Relaxed point defects in CdIn2SSe3 (R-3m)

Each is one defect in a periodic cell, named by the atoms that it adds and removes. Nearby atoms may have rearranged, and its site needn't be the most stable one. Unless it was free, the lattice is the bulk crystal's, which may come from another functional.

One Cd vacancy (Cd15In32S16Se48, charge -2), relaxed in r2SCAN+rVV10:
111
Lattice="-7.9533 -13.7755 0 -15.9066 0 0 -7.9533 -4.5918 -12.999" pbc="T T T"
In -17.809 -14.982 -12.952
In -13.999 -14.978 -12.956
In -9.938 -7.936 -12.954
In -11.842 -4.64 -12.951
In -21.879 -7.928 -12.949
In -19.974 -4.639 -12.949
S -27.833 -16.07 -11.677
S -19.882 -16.073 -11.677
S -23.859 -9.181 -11.676
S -15.907 -9.183 -11.658
Se -15.899 -16.064 -11.405
Se -23.858 -15.936 -11.434
Se -25.729 -12.694 -11.435
Se -21.987 -12.694 -11.434
Se -17.781 -12.698 -11.422
Se -14.031 -12.696 -11.42
Se -11.928 -9.052 -11.421
Se -19.888 -9.049 -11.421
Se -18.01 -5.801 -11.42
Se -13.805 -5.803 -11.422
Se -9.95 -5.751 -11.402
Se -21.868 -5.739 -11.396
Cd -19.874 -11.478 -10.377
Cd -11.929 -11.48 -10.377
Cd -15.903 -4.595 -10.374
In -15.906 -13.895 -9.825
In -23.859 -13.775 -9.769
In -19.981 -6.827 -9.825
In -11.835 -6.83 -9.825
Cd -27.859 -16.079 -9.163
Cd -19.869 -16.079 -9.163
Cd -23.864 -9.157 -9.162
Cd -15.911 -9.181 -9.113
Se -25.737 -14.86 -8.107
Se -21.982 -14.86 -8.106
Se -17.783 -14.864 -8.094
Se -14.03 -14.864 -8.091
Se -23.859 -11.605 -8.107
Se -15.905 -11.65 -8.141
Se -21.763 -7.968 -8.095
Se -10.051 -7.967 -8.094
Se -18.042 -7.947 -8.139
Se -13.772 -7.949 -8.141
Se -19.884 -4.716 -8.093
Se -11.928 -4.717 -8.094
S -19.878 -11.475 -7.851
S -7.95 -4.591 -7.923
S -11.935 -11.475 -7.85
S -15.906 -4.595 -7.849
In -9.856 -5.686 -6.574
In -6.048 -5.688 -6.574
In -7.953 -2.396 -6.569
In -23.859 -16.074 -6.518
In -25.851 -12.625 -6.519
In -21.867 -12.625 -6.52
In -17.872 -12.634 -6.523
In -13.939 -12.634 -6.522
In -19.879 -9.158 -6.522
In -11.933 -9.158 -6.521
In -17.911 -5.752 -6.52
In -13.9 -5.752 -6.52
S -23.858 -13.774 -5.181
S -15.904 -13.813 -5.187
S -19.913 -6.866 -5.186
S -11.896 -6.866 -5.187
Se -19.878 -13.638 -4.935
Se -11.932 -13.637 -4.934
Se -21.748 -10.397 -4.935
Se -18.007 -10.396 -4.934
Se -13.804 -10.395 -4.936
Se -10.062 -10.397 -4.933
Se -15.905 -6.754 -4.932
Se -7.953 -6.765 -4.915
Se -17.775 -3.513 -4.934
Se -14.035 -3.513 -4.932
Se -9.836 -3.504 -4.911
Se -6.07 -3.504 -4.909
Cd -15.902 -9.184 -3.877
Cd -7.948 -9.188 -3.878
Cd -11.93 -2.293 -3.876
Cd -3.968 -2.294 -3.877
In -19.873 -11.476 -3.252
In -11.939 -11.475 -3.252
In -15.905 -4.597 -3.251
In -7.954 -4.593 -3.262
Cd -23.864 -13.772 -2.651
Cd -15.911 -13.747 -2.658
Cd -19.865 -6.897 -2.659
Cd -11.96 -6.898 -2.658
Se -21.755 -12.563 -1.622
Se -18.038 -12.591 -1.574
Se -13.776 -12.59 -1.578
Se -10.059 -12.563 -1.619
Se -19.919 -9.324 -1.578
Se -11.891 -9.326 -1.578
Se -9.834 -5.677 -1.597
Se -6.076 -5.677 -1.595
Se -17.791 -5.634 -1.579
Se -14.023 -5.631 -1.575
Se -15.907 -2.426 -1.618
Se -7.955 -2.422 -1.596
S -15.907 -9.181 -1.356
S -7.955 -9.174 -1.364
S -11.924 -2.299 -1.362
S -3.989 -2.301 -1.364
In -17.908 -10.339 -0.028
In -13.902 -10.339 -0.028
In -15.905 -6.866 -0.027
In -7.955 -6.89 -0.004
In -9.945 -3.443 -0.006
In -5.965 -3.443 -0.006
